Relaxed structures: Fm-3m LaS(100) on P4/mmm NbIr(101)

5 cells of LaS(100) on 6 of NbIr(101), with [001] along [010]; the film is strained by −1.8% and −2.7% in the plane and +0.9% along its normal. The learned potential PET-MAD placed the film on the substrate, for up to three pairs of terminations. DFT then relaxed up to 6 Å on each side of the interface, with the rest of the substrate held and the rest of the film rigid, and the same atoms of each slab alone.

The interface (36 Ir, 20 La, 36 Nb and 20 S atoms), relaxed in r2SCAN+rVV10:
112
Lattice="-5.7058 0 0 -2.8529 -14.3923 0 0 0 38.4" pbc="T T F"
Nb -5.705 -14.018 7.454
Nb -2.852 -14.018 7.454
Nb -5.705 -9.221 7.454
Nb -2.852 -9.221 7.454
Nb -5.705 -4.423 7.454
Nb -2.852 -4.423 7.454
Ir -7.128 -11.62 7.646
Ir -4.275 -11.62 7.646
Ir -4.275 -6.823 7.646
Ir -1.422 -6.823 7.646
Ir -4.275 -2.025 7.646
Ir -1.422 -2.025 7.646
Ir -7.132 -13.939 9.675
Ir -4.279 -13.939 9.675
Ir -7.132 -9.141 9.675
Ir -4.279 -9.141 9.675
Ir -4.279 -4.344 9.675
Ir -1.427 -4.344 9.675
Nb -5.707 -11.575 9.898
Nb -2.854 -11.575 9.898
Nb -5.707 -6.778 9.898
Nb -2.854 -6.778 9.898
Nb -5.707 -1.98 9.898
Nb -2.854 -1.98 9.898
Ir -7.132 -12.286 12.119
Ir -4.279 -12.286 12.119
Nb -5.706 -9.887 12.119
Nb -2.853 -9.887 12.119
Ir -7.132 -7.488 12.119
Ir -4.279 -7.488 12.119
Nb -5.706 -5.09 12.119
Nb -2.853 -5.09 12.119
Ir -4.279 -2.691 12.119
Ir -1.426 -2.691 12.119
Nb -5.706 -0.292 12.119
Nb -2.853 -0.292 12.119
Nb -5.706 -12.988 14.413
Nb -2.853 -12.988 14.413
Ir -7.132 -10.589 14.413
Ir -4.279 -10.589 14.413
Nb -5.706 -8.191 14.413
Nb -2.853 -8.191 14.413
Ir -4.279 -5.792 14.413
Ir -1.426 -5.792 14.413
Nb -5.706 -3.393 14.413
Nb -2.853 -3.393 14.413
Ir -4.279 -0.994 14.413
Ir -1.426 -0.994 14.413
Ir -7.172 -13.733 16.705
Ir -4.239 -13.738 16.709
Nb -5.707 -11.389 16.654
Ir -7.178 -8.947 16.705
Ir -4.233 -8.947 16.706
Nb -5.707 -6.57 16.688
Ir -4.275 -4.152 16.698
Ir -1.433 -4.151 16.698
Nb -5.704 -1.76 16.748
Nb -2.852 -1.794 16.664
Nb -2.854 -6.521 16.825
Nb -2.856 -11.325 16.861
Nb -5.716 -14.355 18.78
Nb -5.706 -9.602 18.755
Nb -5.708 -4.941 18.843
Ir -7.118 -11.983 19.011
Ir -4.313 -11.987 19.007
Ir -4.279 -7.206 19.005
Ir -1.433 -7.206 19.007
Nb -2.854 -4.587 19.047
Ir -4.284 -2.368 18.96
Ir -1.429 -2.37 18.96
Nb -5.718 -0.077 19.156
Nb -2.854 -9.537 19.277
La -5.71 -3.569 21.617
La -2.855 -12.263 21.684
La -2.857 -6.614 21.686
La -2.856 -0.822 21.722
La -5.707 -9.428 21.752
S -2.854 -9.443 22.032
S -2.858 -3.745 22.104
S -5.709 -0.7 22.087
S -5.707 -12.307 22.348
S -5.709 -6.531 22.31
S -2.854 -12.306 24.931
S -5.707 -9.434 24.896
S -2.855 -6.568 24.929
S -5.709 -3.662 24.891
S -2.855 -0.816 24.889
La -2.855 -9.437 25.03
La -2.856 -3.698 25.025
La -5.708 -0.783 25.027
La -5.707 -12.32 25.103
La -5.708 -6.547 25.084
S -5.709 -12.316 27.957
La -2.854 -12.316 27.964
La -5.707 -9.438 27.964
S -2.856 -9.437 27.957
S -5.709 -6.559 27.957
La -2.854 -6.559 27.964
La -5.707 -3.681 27.964
S -2.856 -3.68 27.957
S -5.709 -0.802 27.957
La -2.854 -0.802 27.964
La -5.71 -12.315 30.787
La -2.857 -9.436 30.787
La -5.71 -6.558 30.787
La -2.857 -3.68 30.787
La -5.71 -0.801 30.787
S -2.857 -12.315 31.048
S -5.71 -9.436 31.048
S -2.857 -6.558 31.048
S -5.71 -3.679 31.048
S -2.857 -0.801 31.048

The strained slab of Fm-3m LaS(100) alone (20 La and 20 S atoms), relaxed in r2SCAN+rVV10:
40
Lattice="-5.7058 0 0 -2.8529 -14.3923 0 0 0 22.4" pbc="T T F"
S -5.71 -12.34 6.651
S -2.857 -9.462 6.651
S -5.71 -6.583 6.651
S -2.857 -3.705 6.651
S -5.71 -0.826 6.651
La -2.857 -12.34 6.921
La -5.71 -9.462 6.921
La -2.857 -6.583 6.921
La -5.71 -3.705 6.921
La -2.857 -0.827 6.921
La -5.709 -12.342 9.698
La -2.856 -9.464 9.698
La -5.709 -6.585 9.698
La -2.856 -3.707 9.698
La -5.709 -0.828 9.698
S -2.856 -12.342 9.756
S -5.708 -9.464 9.756
S -2.856 -6.585 9.756
S -5.708 -3.707 9.756
S -2.856 -0.828 9.756
S -5.708 -12.344 12.661
La -2.854 -12.344 12.668
La -5.707 -9.466 12.668
S -2.856 -9.466 12.661
S -5.708 -6.587 12.661
La -2.854 -6.587 12.668
La -5.707 -3.709 12.668
S -2.856 -3.709 12.661
S -5.708 -0.83 12.661
La -2.854 -0.83 12.668
La -5.709 -12.343 15.491
La -2.856 -9.465 15.491
La -5.709 -6.586 15.491
La -2.856 -3.708 15.491
La -5.709 -0.829 15.491
S -2.856 -12.343 15.752
S -5.709 -9.465 15.752
S -2.856 -6.586 15.752
S -5.709 -3.708 15.752
S -2.856 -0.829 15.752
